Relaxed surfaces of MoSi2 (Pnma)

Miller indices refer to the conventional cell with roughly a = 6.1 Å, b = 3.3 Å, c = 8.2 Å. A slab's termination, or an adsorbate's site, needn't be the most stable one. Unless it was free, the lattice is the bulk crystal's, which may come from another functional.

A (102) slab with H2O added as an adsorbate (H2Mo24OSi48), relaxed in r2SCAN with the first 36 atoms held:
75
Lattice="6.6659 0 0 0 14.7169 0 0 0 24.4946" pbc="T T F"
Si 0.833 13.683 6.46
Si 4.166 13.683 6.46
Si 2.5 2.523 6.677
Si 5.833 2.523 6.677
Si 2.5 9.291 6.708
Si 5.833 9.291 6.708
Si 2.5 6.295 6.852
Si 5.833 6.295 6.852
Mo 0.833 4.427 7.218
Mo 4.166 4.427 7.218
Mo 2.5 11.868 7.274
Mo 5.833 11.868 7.274
Mo 2.5 0.228 7.885
Mo 5.833 0.228 7.885
Mo 0.833 7.726 7.947
Mo 4.166 7.726 7.947
Si 0.833 10.232 8.232
Si 4.166 10.232 8.232
Si 0.833 2.076 8.582
Si 4.166 2.076 8.582
Si 0.833 13.092 8.802
Si 4.166 13.092 8.802
Si 2.5 4.003 9.054
Si 5.833 4.003 9.054
Si 0.833 5.716 9.465
Si 4.166 5.716 9.465
Si 2.5 11.3 9.863
Si 5.833 11.3 9.863
Si 2.5 7.616 9.952
Si 5.833 7.616 9.952
Si 2.5 14.239 10.27
Si 5.833 14.239 10.27
Mo 2.5 2.058 10.628
Mo 5.833 2.058 10.628
Mo 0.833 9.453 10.685
Mo 4.166 9.453 10.685
Mo 2.5 5.263 11.309
Mo 5.833 5.263 11.313
Mo 0.834 12.659 11.367
Mo 4.165 12.659 11.367
Si 0.833 0.48 11.723
Si 4.166 0.479 11.723
Si 0.834 7.101 12.047
Si 4.166 7.101 12.047
Si 0.833 3.414 12.135
Si 4.167 3.414 12.136
Si 2.5 9.002 12.529
Si 5.833 9.001 12.533
Si 0.833 10.718 12.941
Si 4.167 10.718 12.942
Si 2.5 1.627 13.184
Si 5.833 1.622 13.193
Si 2.5 12.648 13.421
Si 5.832 12.639 13.423
Si 2.5 4.483 13.768
Si 5.833 4.492 13.775
Mo 2.5 6.994 14.046
Mo 5.833 6.993 14.056
Mo 0.833 14.492 14.106
Mo 4.167 14.491 14.106
Mo 0.831 2.84 14.721
Mo 4.169 2.84 14.721
Mo 2.499 10.287 14.779
Mo 5.833 10.293 14.777
Si 0.835 8.423 15.149
Si 4.165 8.424 15.149
Si 0.838 5.422 15.297
Si 4.162 5.422 15.297
Si 0.84 12.2 15.327
Si 4.159 12.2 15.327
Si 2.499 1.019 15.557
Si 5.833 1.049 15.55
H 3.255 14.309 17.328
O 2.52 0.228 17.413
H 1.719 14.39 17.407

A (102) slab with NH3 added as an adsorbate (H3Mo24NSi48), relaxed in r2SCAN with the first 36 atoms held:
76
Lattice="6.6659 0 0 0 14.7169 0 0 0 24.4946" pbc="T T F"
Si 0.833 13.683 6.46
Si 4.166 13.683 6.46
Si 2.5 2.523 6.677
Si 5.833 2.523 6.677
Si 2.5 9.291 6.708
Si 5.833 9.291 6.708
Si 2.5 6.295 6.852
Si 5.833 6.295 6.852
Mo 0.833 4.427 7.218
Mo 4.166 4.427 7.218
Mo 2.5 11.868 7.274
Mo 5.833 11.868 7.274
Mo 2.5 0.228 7.885
Mo 5.833 0.228 7.885
Mo 0.833 7.726 7.947
Mo 4.166 7.726 7.947
Si 0.833 10.232 8.232
Si 4.166 10.232 8.232
Si 0.833 2.076 8.582
Si 4.166 2.076 8.582
Si 0.833 13.092 8.802
Si 4.166 13.092 8.802
Si 2.5 4.003 9.054
Si 5.833 4.003 9.054
Si 0.833 5.716 9.465
Si 4.166 5.716 9.465
Si 2.5 11.3 9.863
Si 5.833 11.3 9.863
Si 2.5 7.616 9.952
Si 5.833 7.616 9.952
Si 2.5 14.239 10.27
Si 5.833 14.239 10.27
Mo 2.5 2.058 10.628
Mo 5.833 2.058 10.628
Mo 0.833 9.453 10.685
Mo 4.166 9.453 10.685
Mo 2.5 5.262 11.309
Mo 5.833 5.263 11.314
Mo 0.834 12.659 11.366
Mo 4.166 12.659 11.366
Si 0.834 0.481 11.723
Si 4.165 0.481 11.722
Si 0.833 7.1 12.047
Si 4.166 7.1 12.048
Si 0.832 3.412 12.134
Si 4.167 3.412 12.134
Si 2.5 9.001 12.529
Si 5.833 9.001 12.534
Si 0.832 10.717 12.942
Si 4.167 10.718 12.941
Si 2.5 1.627 13.19
Si 5.833 1.615 13.196
Si 2.499 12.647 13.414
Si 5.833 12.642 13.42
Si 2.5 4.474 13.766
Si 5.833 4.488 13.776
Mo 2.499 6.992 14.046
Mo 5.833 6.991 14.059
Mo 0.834 14.491 14.104
Mo 4.166 14.491 14.104
Mo 0.829 2.833 14.719
Mo 4.171 2.833 14.719
Mo 2.5 10.291 14.782
Mo 5.832 10.295 14.778
Si 0.836 8.427 15.144
Si 4.163 8.426 15.143
Si 0.84 5.415 15.292
Si 4.159 5.416 15.291
Si 0.841 12.204 15.323
Si 4.159 12.205 15.323
Si 2.5 0.988 15.576
Si 5.832 1.036 15.562
N 2.5 0.481 17.491
H 2.492 14.181 17.551
H 1.675 0.849 17.956
H 3.332 0.837 17.954

A (102) slab with NH3 added as an adsorbate (H3Mo24NSi48), relaxed in r2SCAN with the first 36 atoms held:
76
Lattice="6.6659 0 0 0 14.7169 0 0 0 24.4946" pbc="T T F"
Si 0.833 13.683 6.46
Si 4.166 13.683 6.46
Si 2.5 2.523 6.677
Si 5.833 2.523 6.677
Si 2.5 9.291 6.708
Si 5.833 9.291 6.708
Si 2.5 6.295 6.852
Si 5.833 6.295 6.852
Mo 0.833 4.427 7.218
Mo 4.166 4.427 7.218
Mo 2.5 11.868 7.274
Mo 5.833 11.868 7.274
Mo 2.5 0.228 7.885
Mo 5.833 0.228 7.885
Mo 0.833 7.726 7.947
Mo 4.166 7.726 7.947
Si 0.833 10.232 8.232
Si 4.166 10.232 8.232
Si 0.833 2.076 8.582
Si 4.166 2.076 8.582
Si 0.833 13.092 8.802
Si 4.166 13.092 8.802
Si 2.5 4.003 9.054
Si 5.833 4.003 9.054
Si 0.833 5.716 9.465
Si 4.166 5.716 9.465
Si 2.5 11.3 9.863
Si 5.833 11.3 9.863
Si 2.5 7.616 9.952
Si 5.833 7.616 9.952
Si 2.5 14.239 10.27
Si 5.833 14.239 10.27
Mo 2.5 2.058 10.628
Mo 5.833 2.058 10.628
Mo 0.833 9.453 10.685
Mo 4.166 9.453 10.685
Mo 2.501 5.261 11.313
Mo 5.831 5.261 11.313
Mo 0.833 12.66 11.369
Mo 4.166 12.654 11.356
Si 0.833 0.476 11.737
Si 4.166 0.489 11.714
Si 0.833 7.102 12.037
Si 4.166 7.1 12.037
Si 0.833 3.411 12.133
Si 4.166 3.413 12.131
Si 2.502 9.003 12.526
Si 5.83 9.003 12.526
Si 0.833 10.712 12.935
Si 4.166 10.713 12.939
Si 2.486 1.642 13.211
Si 5.846 1.642 13.211
Si 2.493 12.628 13.403
Si 5.839 12.628 13.403
Si 2.486 4.471 13.772
Si 5.846 4.471 13.772
Mo 2.508 6.996 14.042
Mo 5.824 6.996 14.042
Mo 4.166 14.446 14.03
Mo 0.833 14.497 14.162
Mo 4.166 2.827 14.756
Mo 0.833 2.882 14.794
Mo 2.492 10.289 14.774
Mo 5.84 10.289 14.774
Si 0.833 8.421 15.129
Si 4.166 8.433 15.154
Si 4.166 5.407 15.282
Si 0.833 5.499 15.25
Si 0.833 12.174 15.315
Si 4.166 12.22 15.303
Si 2.604 0.954 15.524
Si 5.728 0.954 15.524
N 0.834 2.943 17.167
H 0.011 3.453 17.473
H 1.656 3.452 17.474
H 0.834 2.038 17.631
